Relaxed crystal structures

Na3WN3 (Cc), relaxed in HSE06+D3:
{"group": "Cc", "cell": {"a": 13.413, "b": 10.803, "c": 6.271, "beta": 117.19}, "sites": [["Na", "4a", 0, 0.0219, 0], ["Na", "4a", 0.0219, 0.487, 0.4469], ["Na", "4a", 0.1368, 0.2921, 0.9041], ["Na", "4a", 0.2551, 0.0316, 0.9773], ["Na", "4a", 0.262, 0.4822, 0.6857], ["Na", "4a", 0.3725, 0.2348, 0.3996], ["W", "4a", 0.1369, 0.2353, 0.3741], ["W", "4a", 0.3895, 0.2579, 0.9433], ["N", "4a", 0.144, 0.3929, 0.2867], ["N", "4a", 0.1759, 0.1333, 0.1966], ["N", "4a", 0.2421, 0.2126, 0.7027], ["N", "4a", 0.3773, 0.3887, 0.1075], ["N", "4a", 0.4423, 0.1292, 0.1468], ["N", "4a", 0.4855, 0.3063, 0.8067]]}

BaWN3 (P21/c), relaxed in HSE06+D3:
{"group": "P2_1/c", "cell": {"a": 7.445, "b": 5.673, "c": 9.859, "beta": 130.26}, "sites": [["Ba", "4e", 0.2034, 0.2362, 0.3648], ["W", "4e", 0.3436, 0.7387, 0.6394], ["N", "4e", 0.083, 0.5654, 0.571], ["N", "4e", 0.3022, 0.747, 0.9427], ["N", "4e", 0.3689, 0.0661, 0.7017]]}

Na6WN4 (P42/nmc), relaxed in HSE06+D3:
{"group": "P4_2/nmc", "origin": 2, "cell": {"a": 7.287, "c": 5.626}, "sites": [["Na", "4d", 0.25, 0.25, 0.1342], ["Na", "8f", 0.5458, 0.4542, 0.25], ["W", "2a", 0.75, 0.25, 0.75], ["N", "8g", 0.25, 0.5311, 0.427]]}

WNCl3 (P-1), relaxed in HSE06+D3:
{"group": "P-1", "cell": {"a": 7.661, "b": 8.101, "c": 9.056, "alpha": 98.54, "beta": 107.13, "gamma": 110.8}, "sites": [["W", "2i", 0.0165, 0.057, 0.2288], ["W", "2i", 0.1332, 0.3585, 0.6261], ["N", "2i", 0.0674, 0.2209, 0.3954], ["N", "2i", 0.0588, 0.1685, 0.6906], ["Cl", "2i", 0.0758, 0.2317, 0.0514], ["Cl", "2i", 0.1937, 0.6483, 0.4806], ["Cl", "2i", 0.2223, 0.5823, 0.8521], ["Cl", "2i", 0.322, 0.0457, 0.2909], ["Cl", "2i", 0.3239, 0.0447, 0.8842], ["Cl", "2i", 0.4562, 0.4071, 0.6677]]}

SrWN3 (P1), relaxed in HSE06+D3:
{"group": "P1", "cell": {"a": 3.633, "b": 6.224, "c": 6.487, "alpha": 109.09, "beta": 96.1, "gamma": 91.08}, "sites": [["Sr", "1a", 0, 0, 0], ["Sr", "1a", 0.055, 0.5343, 0.4698], ["W", "1a", 0.4707, 0.5089, 0.9857], ["W", "1a", 0.5394, 0.034, 0.4827], ["N", "1a", 0.0585, 0.1024, 0.4258], ["N", "1a", 0.5096, 0.3302, 0.149], ["N", "1a", 0.5177, 0.8056, 0.1735], ["N", "1a", 0.5472, 0.8632, 0.6534], ["N", "1a", 0.6432, 0.3727, 0.6851], ["N", "1a", 0.9446, 0.4852, 0.8486]]}

YWN3 (C2/c), relaxed in HSE06+D3:
{"group": "C2/c", "cell": {"a": 10.787, "b": 9.223, "c": 6.109, "beta": 109.77}, "sites": [["Y", "4e", 0, 0.0881, 0.25], ["Y", "4e", 0, 0.6961, 0.25], ["W", "8f", 0.2095, 0.407, 0.2419], ["N", "8f", 0.1107, 0.1124, 0.6504], ["N", "8f", 0.1368, 0.237, 0.1445], ["N", "8f", 0.1392, 0.4847, 0.4663]]}

Zn3WN4 (Pmn21), relaxed in HSE06+D3:
{"group": "Pmn2_1", "cell": {"a": 6.482, "b": 5.608, "c": 5.266}, "sites": [["Zn", "2a", 0, 0.1674, 0], ["Zn", "4b", 0.2485, 0.3325, 0.4991], ["W", "2a", 0, 0.8301, 0.4993], ["N", "2a", 0, 0.1426, 0.6148], ["N", "2a", 0, 0.829, 0.149], ["N", "4b", 0.2359, 0.6739, 0.6144]]}

Li6WN4 (P42/nmc), relaxed in HSE06+D3:
{"group": "P4_2/nmc", "origin": 2, "cell": {"a": 6.512, "c": 4.77}, "sites": [["Li", "4d", 0.25, 0.25, 0.1792], ["Li", "8f", 0.5374, 0.4626, 0.25], ["W", "2a", 0.75, 0.25, 0.75], ["N", "8g", 0.25, 0.5061, 0.4525]]}
